Relaxed structures from a DFT study of TiBr4 adsorbed on N/Ti-terminated TiN(100)

They can include metastable forms and reference structures, such as a clean host or a free molecule. Learned potentials proposed many of the starting structures, and made any amorphous part.

A slab (Br4N48Ti49), relaxed in rev-vdW-DF2 with the first 48 atoms held:
101
Lattice="10.7848 0 0 -4.148 9.9552 0 0 0 25" pbc="T T F"
N 0.01 0 6
Ti 2.084 0.415 6
N 4.158 0.83 6
Ti 6.232 1.244 6
N 8.306 1.659 6
Ti -0.405 2.074 6
N 1.669 2.489 6
Ti 3.743 2.904 6
N 5.817 3.318 6
Ti 7.891 3.733 6
N -0.82 4.148 6
Ti 1.254 4.563 6
N 3.328 4.978 6
Ti 5.402 5.392 6
N 7.476 5.807 6
Ti -1.234 6.222 6
N 0.84 6.637 6
Ti 2.914 7.052 6
N 4.988 7.466 6
Ti 7.062 7.881 6
N -1.649 8.296 6
Ti 0.425 8.711 6
N 2.499 9.126 6
Ti 4.573 9.54 6
Ti 0.01 0 8.115
N 2.084 0.415 8.115
Ti 4.158 0.83 8.115
N 6.232 1.244 8.115
Ti 8.306 1.659 8.115
N -0.405 2.074 8.115
Ti 1.669 2.489 8.115
N 3.743 2.904 8.115
Ti 5.817 3.318 8.115
N 7.891 3.733 8.115
Ti -0.82 4.148 8.115
N 1.254 4.563 8.115
Ti 3.328 4.978 8.115
N 5.402 5.392 8.115
Ti 7.476 5.807 8.115
N -1.234 6.222 8.115
Ti 0.84 6.637 8.115
N 2.914 7.052 8.115
Ti 4.988 7.466 8.115
N 7.062 7.881 8.115
Ti -1.649 8.296 8.115
N 0.425 8.711 8.115
Ti 2.499 9.126 8.115
N 4.573 9.54 8.115
Ti 2.087 0.391 10.218
N 4.159 0.828 10.241
Ti 6.232 1.244 10.215
N 8.305 1.661 10.241
Ti -0.407 2.098 10.218
N 1.669 2.49 10.239
Ti 3.736 2.908 10.209
N 5.819 3.318 10.241
Ti 7.909 3.76 10.225
Ti 1.219 4.586 10.224
N 3.327 4.978 10.239
Ti 5.425 5.399 10.218
Ti 2.891 7.045 10.218
N 4.989 7.466 10.239
Ti 7.097 7.858 10.224
Ti 0.407 8.684 10.224
N 2.497 9.126 10.24
Ti 4.58 9.536 10.209
N -4.137 9.954 10.239
N -0.823 4.16 10.265
N 7.488 5.809 10.265
N 0.828 6.635 10.265
N -1.646 8.285 10.265
Ti -1.234 6.222 10.426
Ti 10.778 0.005 12.224
Ti 4.173 0.843 12.23
Ti 8.291 1.646 12.23
Ti 1.686 2.483 12.224
Ti 5.811 3.3 12.23
Ti 3.34 4.964 12.224
Ti 4.976 7.48 12.224
Ti 2.505 9.144 12.23
N 2.079 0.449 12.326
N -0.4 2.039 12.326
N 7.874 3.707 12.334
N 1.277 4.548 12.33
N 5.369 5.384 12.326
N 2.948 7.06 12.326
N 7.039 7.896 12.33
N 0.442 8.737 12.334
N 6.232 1.244 12.38
N 3.744 2.903 12.374
Ti -0.806 4.073 12.368
Ti 7.402 5.79 12.368
Ti 0.914 6.654 12.368
Ti -1.662 8.371 12.368
N 4.572 9.541 12.374
N -1.234 6.222 12.513
Ti -1.234 6.222 14.473
Br -0.746 3.789 15.02
Br 7.118 5.733 15.02
Br 1.199 6.71 15.02
Br -1.723 8.655 15.02

A slab (Br4N48Ti49), relaxed in rev-vdW-DF2 with the first 48 atoms held:
101
Lattice="10.7848 0 0 -4.148 9.9552 0 0 0 25" pbc="T T F"
N 0.01 0 6
Ti 2.084 0.415 6
N 4.158 0.83 6
Ti 6.232 1.244 6
N 8.306 1.659 6
Ti -0.405 2.074 6
N 1.669 2.489 6
Ti 3.743 2.904 6
N 5.817 3.318 6
Ti 7.891 3.733 6
N -0.82 4.148 6
Ti 1.254 4.563 6
N 3.328 4.978 6
Ti 5.402 5.392 6
N 7.476 5.807 6
Ti -1.234 6.222 6
N 0.84 6.637 6
Ti 2.914 7.052 6
N 4.988 7.466 6
Ti 7.062 7.881 6
N -1.649 8.296 6
Ti 0.425 8.711 6
N 2.499 9.126 6
Ti 4.573 9.54 6
Ti 0.01 0 8.115
N 2.084 0.415 8.115
Ti 4.158 0.83 8.115
N 6.232 1.244 8.115
Ti 8.306 1.659 8.115
N -0.405 2.074 8.115
Ti 1.669 2.489 8.115
N 3.743 2.904 8.115
Ti 5.817 3.318 8.115
N 7.891 3.733 8.115
Ti -0.82 4.148 8.115
N 1.254 4.563 8.115
Ti 3.328 4.978 8.115
N 5.402 5.392 8.115
Ti 7.476 5.807 8.115
N -1.234 6.222 8.115
Ti 0.84 6.637 8.115
N 2.914 7.052 8.115
Ti 4.988 7.466 8.115
N 7.062 7.881 8.115
Ti -1.649 8.296 8.115
N 0.425 8.711 8.115
Ti 2.499 9.126 8.115
N 4.573 9.54 8.115
N 0.009 0 10.238
Ti 2.106 0.422 10.218
Ti -0.427 2.067 10.218
N 1.671 2.489 10.238
Ti 3.778 2.881 10.223
Ti 7.874 3.707 10.224
N -0.821 4.148 10.24
Ti 1.262 4.558 10.209
N 3.329 4.976 10.238
Ti 5.405 5.369 10.218
N 7.478 5.805 10.24
Ti -1.234 6.222 10.215
N 0.839 6.639 10.24
Ti 2.911 7.075 10.218
N 4.987 7.468 10.238
Ti 7.055 7.886 10.209
N -1.647 8.296 10.24
Ti 0.443 8.737 10.224
Ti 4.538 9.563 10.224
N 4.17 0.831 10.265
N 8.294 1.658 10.264
N 5.82 3.307 10.265
N 2.496 9.137 10.265
Ti 6.233 1.244 10.425
Ti 1.658 2.502 12.224
Ti -0.813 4.166 12.23
Ti 3.312 4.983 12.224
Ti 7.492 5.82 12.229
Ti 0.826 6.624 12.23
Ti 5.005 7.461 12.224
Ti -1.655 8.278 12.229
Ti -4.127 9.942 12.224
N 2.051 0.406 12.326
N -0.37 2.083 12.325
N 3.722 2.918 12.329
N 7.91 3.76 12.333
N 5.398 5.427 12.325
N 2.919 7.017 12.326
N 0.408 8.685 12.334
N 4.596 9.526 12.329
Ti 4.084 0.813 12.368
Ti 8.38 1.676 12.368
Ti 5.805 3.393 12.367
N 1.254 4.563 12.374
N -1.234 6.222 12.379
N 7.063 7.881 12.374
Ti 2.513 9.051 12.367
N 6.232 1.244 12.511
Ti 6.239 1.246 14.472
Br 3.805 0.76 15.018
Br 8.672 1.733 15.019
Br 5.75 3.679 15.019
Br 2.576 8.768 15.019
